Relaxed surfaces of Li2CdGeS4 (Pmn21)

Miller indices refer to the conventional cell with roughly a = 7.7 Å, b = 6.8 Å, c = 6.3 Å. A slab's termination, or an adsorbate's site, needn't be the most stable one. Unless it was free, the lattice is the bulk crystal's, which may come from another functional.

A (010) slab (4 Cd, 4 Ge, 8 Li and 16 S atoms), relaxed in r2SCAN+rVV10:
32
Lattice="6.3703 0 0 0 7.7425 0 0 0 25.7213" pbc="T T F"
S 3.898 1.789 7.087
S 3.898 5.954 7.087
Li 6.23 1.924 7.477
Li 6.23 5.819 7.477
S 0.985 0 8.154
Ge 3.226 0 8.201
Cd 3.265 3.871 8.416
S 0.681 3.871 8.552
S 3.864 0 10.34
Cd 0.037 0 10.505
Ge 0.014 3.871 10.671
S 4.174 3.871 10.783
Li 3.216 1.887 11.673
S 0.805 2.099 11.746
S 0.805 5.643 11.746
Li 3.216 5.855 11.673
S 3.99 1.772 13.975
Li 0.03 1.984 14.048
Li 0.03 5.758 14.048
S 3.99 5.97 13.975
S 0.989 0 14.938
Ge 3.199 0 15.05
Cd 3.222 3.871 15.217
S 0.678 3.871 15.382
S 3.866 0 17.169
Cd 0.08 0 17.305
Ge 0.04 3.871 17.52
S 4.17 3.871 17.567
Li 3.045 1.948 18.244
Li 3.045 5.795 18.244
S 0.713 2.083 18.634
S 0.713 5.66 18.634

A (120) slab (8 Cd, 8 Ge, 16 Li and 32 S atoms), relaxed in r2SCAN+rVV10:
64
Lattice="6.3703 0 0 0 16.9153 0 0 0 27.8631" pbc="T T F"
S 3.914 0.561 7.155
Li 6.237 1.039 7.458
S 0.641 3.273 7.52
Cd 2.98 2.667 8.062
S 3.892 14.219 8.619
S 0.978 16.354 8.797
Ge 3.218 16.287 8.896
Li 6.23 14.315 9.008
Ge 0.061 4.113 9.5
S 4.177 4.157 9.621
S 0.742 6.143 9.731
Li 3.084 6.262 9.864
S 3.911 10.5 10.274
Li 6.256 10.742 10.578
Cd 3.255 12.908 10.711
S 3.849 0.357 10.803
S 0.677 12.978 10.784
Cd 0.037 0.4 10.965
S 0.81 2.809 11.181
Li 3.237 2.694 11.316
Li 0.072 7.053 11.826
S 4.023 7.317 11.797
S 1.006 9.253 11.975
Ge 3.226 9.378 12.049
Ge 0.019 13.844 12.722
S 4.178 13.919 12.835
Li 3.228 16.103 12.828
S 0.81 15.905 12.958
Li 0.061 3.618 13.354
S 4.004 3.469 13.461
Cd 3.227 5.914 13.757
S 0.685 5.88 13.87
S 3.87 10.231 13.993
Cd 0.042 10.197 14.106
S 0.819 12.642 14.402
Li 3.246 12.493 14.509
S 3.995 0.206 14.905
Li 0.043 0.008 15.035
S 0.993 2.192 15.028
Ge 3.204 2.266 15.141
Ge 0.04 6.733 15.814
S 4.191 6.858 15.888
Li 3.257 9.058 16.037
S 0.838 8.794 16.066
Li 0.052 13.417 16.547
S 3.995 13.302 16.682
Cd 3.223 15.711 16.898
S 3.862 3.133 17.08
S 0.664 15.754 17.06
Cd 0.07 3.203 17.152
Li 3.071 5.369 17.285
S 0.725 5.611 17.589
Li 6.269 9.849 17.999
S 3.927 9.968 18.132
S 0.992 11.954 18.242
Ge 3.246 11.998 18.363
Li 3.044 1.796 18.855
Ge 0.033 16.739 18.967
S 4.163 16.672 19.066
S 0.706 1.892 19.244
Cd 6.165 13.444 19.801
S 3.826 12.838 20.343
Li 3.052 15.072 20.405
S 0.729 15.55 20.708

A (230) slab (12 Cd, 12 Ge, 24 Li and 48 S atoms), relaxed in r2SCAN+rVV10:
96
Lattice="6.3703 0 0 0 26.9237 0 0 0 28.073" pbc="T T F"
S 3.911 0.141 7.193
S 0.633 2.881 7.209
Li 6.232 0.656 7.43
Cd 2.972 2.344 7.823
S 0.728 6.013 9.032
S 0.974 26.16 8.962
Ge 0.053 3.967 9.065
Li 3.069 6.136 9.145
S 3.935 10.452 9.094
S 3.887 24.02 9.064
Ge 3.214 26.107 9.071
S 4.169 4.022 9.182
S 0.66 13.164 9.216
Li 6.273 10.919 9.351
Li 6.227 24.162 9.431
Cd 3.006 12.64 9.814
S 3.844 0.404 10.836
S 0.998 9.428 10.83
S 0.805 2.888 10.895
S 4.01 7.416 10.944
Cd 0.032 0.471 10.984
Li 3.23 2.781 11.046
Li 0.069 7.215 10.981
Ge 3.221 9.483 10.958
Ge 0.085 14.197 11.105
S 0.766 16.242 11.142
S 4.203 14.266 11.224
S 3.909 20.549 11.198
Li 3.106 16.374 11.27
Cd 3.249 22.989 11.307
Li 6.258 20.812 11.449
S 0.671 23.065 11.366
S 3.86 10.637 12.747
Li 0.058 3.963 12.946
Cd 0.044 10.618 12.858
S 0.834 13.047 12.89
S 1.003 19.528 13.043
Li 3.222 26.428 12.994
S 4.003 3.81 13.077
S 0.675 6.274 13.146
Cd 3.214 6.26 13.066
Li 3.272 13.013 13.093
Li 0.079 17.318 13.145
S 4.026 17.593 13.114
Ge 3.223 19.662 13.101
S 0.803 26.256 13.142
Ge 0.014 24.182 13.172
S 4.174 24.264 13.284
S 0.988 2.762 14.789
S 3.988 0.77 14.931
Ge 3.199 2.844 14.901
Li 3.264 9.708 14.928
S 3.86 20.753 14.928
Ge 0.038 7.364 14.972
S 4.188 7.499 15.03
S 0.841 9.433 14.959
Li 0.087 14.013 14.98
Cd 0.029 20.766 15.007
S 0.818 23.216 14.996
Li 0.037 0.599 15.079
Li 3.244 23.064 15.127
S 4.019 13.979 15.183
Cd 3.23 16.408 15.215
S 0.675 16.389 15.326
Li 3.073 6.215 16.625
S 3.856 3.962 16.707
Cd 0.063 4.037 16.766
Li 6.291 10.653 16.803
S 1.018 12.76 16.85
S 0.724 6.478 16.875
S 3.951 10.784 16.931
Ge 3.27 12.83 16.968
Li 0.045 24.245 17.027
Ge 0.036 17.543 17.115
S 0.825 19.61 17.129
Li 3.254 19.811 17.092
Cd 3.218 26.555 17.089
S 4.183 17.598 17.243
S 3.99 24.139 17.178
S 0.659 26.622 17.237
Cd 6.191 14.387 18.259
Li 3.042 2.864 18.642
Li 3.087 16.108 18.722
S 3.845 13.862 18.857
Li 6.254 20.89 18.928
S 0.983 23.004 18.891
Ge 0.029 0.919 19.002
S 0.702 3.007 19.009
S 0.749 16.574 18.979
S 3.913 21.013 19.041
Ge 3.238 23.059 19.008
S 4.159 0.866 19.111
Cd 6.157 24.682 20.25
Li 3.047 26.37 20.643
S 3.818 24.145 20.864
S 0.726 26.886 20.88

A (110) slab (4 Cd, 4 Ge, 8 Li and 16 S atoms), relaxed in r2SCAN+rVV10:
32
Lattice="6.3703 0 0 0 10.3096 0 0 0 23.5755" pbc="T T F"
S 0.642 2.371 7.126
S 3.933 10.017 7.607
Li 6.274 0.197 7.735
Cd 2.986 1.989 7.821
S 0.739 5.791 8.337
Li 3.077 5.921 8.458
Ge 0.069 3.785 8.75
S 4.187 3.864 8.875
S 0.997 9.391 9.514
Ge 3.219 9.469 9.636
Li 0.073 7.249 10.093
S 4.009 7.45 10.052
S 0.832 3.051 10.737
Li 3.262 3.024 10.964
S 3.849 0.65 11.158
Cd 0.029 0.683 11.218
Cd 3.214 6.719 12.357
S 0.664 6.752 12.417
Li 0.077 4.378 12.611
S 4.017 4.352 12.838
Li 3.258 0.154 13.483
S 0.824 10.261 13.523
Ge 0.034 8.243 13.939
S 4.182 8.321 14.061
S 1.002 3.538 14.7
Ge 3.254 3.617 14.826
Li 6.263 1.481 15.117
S 3.924 1.611 15.239
Cd 6.171 5.413 15.754
Li 3.089 7.205 15.84
S 0.747 7.695 15.968
S 3.827 5.031 16.449

A (100) slab (4 Cd, 4 Ge, 8 Li and 16 S atoms), relaxed in r2SCAN+rVV10:
32
Lattice="6.3703 0 0 0 6.8074 0 0 0 29.926" pbc="T T F"
Li 6.13 4.725 7.222
S 3.86 4.409 7.269
S 3.829 0.917 8.921
Ge 3.277 5.56 8.973
S 1.001 5.454 9.056
Cd 6.139 0.693 9.713
Li 3.285 2.239 10.881
S 3.996 4.574 10.878
Li 0.034 4.5 11.063
S 0.869 2.24 11.33
Cd 3.222 5.821 12.927
S 4.193 1.357 12.972
S 0.664 5.871 13.013
Ge 0.032 1.186 13.112
S 0.796 2.245 14.889
Li 3.224 2.246 14.974
Li 0.038 4.562 14.952
S 3.982 4.562 15.037
Ge 3.217 5.621 16.814
S 3.849 0.937 16.913
Cd 0.037 0.986 16.999
S 1.008 5.451 16.954
S 4.054 4.568 18.596
Li 3.22 2.307 18.863
S 0.811 2.233 19.048
Li 0.1 4.568 19.045
Cd 2.954 6.114 20.213
S 4.186 1.353 20.87
Ge 0.092 1.247 20.953
S 0.644 5.89 21.005
Li 2.945 2.083 22.704
S 0.675 2.398 22.657

A (010) slab (6 Cd, 6 Ge, 12 Li and 24 S atoms), relaxed in r2SCAN+rVV10 with the first 16 atoms held:
48
Lattice="6.3703 0 0 0 7.7425 0 0 0 32.5287" pbc="T T F"
S 3.961 1.774 13.997
Li 0 1.966 14.019
Li 0 5.776 14.019
S 3.961 5.968 13.997
S 0.964 0 14.944
Ge 3.177 0 15.078
Cd 3.193 3.871 15.248
S 0.644 3.871 15.335
S 3.829 0 17.194
Cd 0.007 0 17.281
Ge 6.363 3.871 17.451
S 4.149 3.871 17.585
Li 3.185 1.905 18.51
S 0.776 2.097 18.531
S 0.776 5.646 18.531
Li 3.185 5.837 18.51
S 3.889 1.788 7.087
S 3.889 5.954 7.087
Li 6.224 1.927 7.468
Li 6.224 5.815 7.468
S 0.974 0 8.143
Ge 3.215 0 8.2
Cd 3.257 3.871 8.414
S 0.673 3.871 8.546
S 3.851 0 10.339
Cd 0.024 0 10.491
Ge 0.004 3.871 10.665
S 4.164 3.871 10.783
Li 3.211 1.887 11.685
S 0.796 2.097 11.735
S 0.796 5.646 11.735
Li 3.211 5.855 11.685
S 3.981 1.774 20.794
Li 0.026 1.984 20.843
Li 0.026 5.758 20.843
S 3.981 5.968 20.794
S 0.979 0 21.746
Ge 3.189 0 21.864
Cd 3.209 3.871 22.038
S 0.666 3.871 22.189
S 3.858 0 23.983
Cd 0.072 0 24.115
Ge 0.03 3.871 24.328
S 4.16 3.871 24.386
Li 3.038 1.944 25.061
Li 3.038 5.799 25.061
S 0.704 2.083 25.442
S 0.704 5.66 25.442
